Relaxed crystal structures

Lu2HgTe4 (Fd-3m), relaxed in r2SCAN+rVV10:
{"group": "Fd-3m", "origin": 2, "cell": {"a": 12.361}, "sites": [["Lu", "16c", 0, 0, 0], ["Hg", "8b", 0.375, 0.375, 0.375], ["Te", "32e", 0.2431, 0.2431, 0.2431]]}

Ac2CdTe4 (Fd-3m), relaxed in r2SCAN+rVV10:
{"group": "Fd-3m", "origin": 2, "cell": {"a": 13.272}, "sites": [["Ac", "16c", 0, 0, 0], ["Cd", "8b", 0.375, 0.375, 0.375], ["Te", "32e", 0.25, 0.25, 0.25]]}

Ac2CdTe4 (Fd-3m), relaxed in PBE:
{"group": "Fd-3m", "origin": 2, "cell": {"a": 13.397}, "sites": [["Ac", "16c", 0, 0, 0], ["Cd", "8b", 0.375, 0.375, 0.375], ["Te", "32e", 0.249, 0.249, 0.249]]}

Lu2HgTe4 (P-3m1), relaxed in r2SCAN+rVV10:
{"group": "P-3m1", "cell": {"a": 8.628, "c": 7.407}, "sites": [["Lu", "1a", 0, 0, 0], ["Lu", "3e", 0.5, 0, 0], ["Hg", "2d", "1/3", "2/3", 0.4122], ["Te", "2d", "1/3", "2/3", 0.7774], ["Te", "6i", 0.1638, 0.8362, 0.2334]]}

Lu2HgTe4 (P2/m), relaxed in r2SCAN+rVV10:
{"group": "P2/m", "cell": {"a": 7.521, "b": 4.282, "c": 7.421, "beta": 99.64}, "sites": [["Lu", "1a", 0, 0, 0], ["Lu", "1e", 0.5, 0.5, 0], ["Hg", "1f", 0, 0.5, 0.5], ["Te", "2m", 0.2924, 0, 0.7726], ["Te", "2n", 0.7933, 0.5, 0.7621]]}
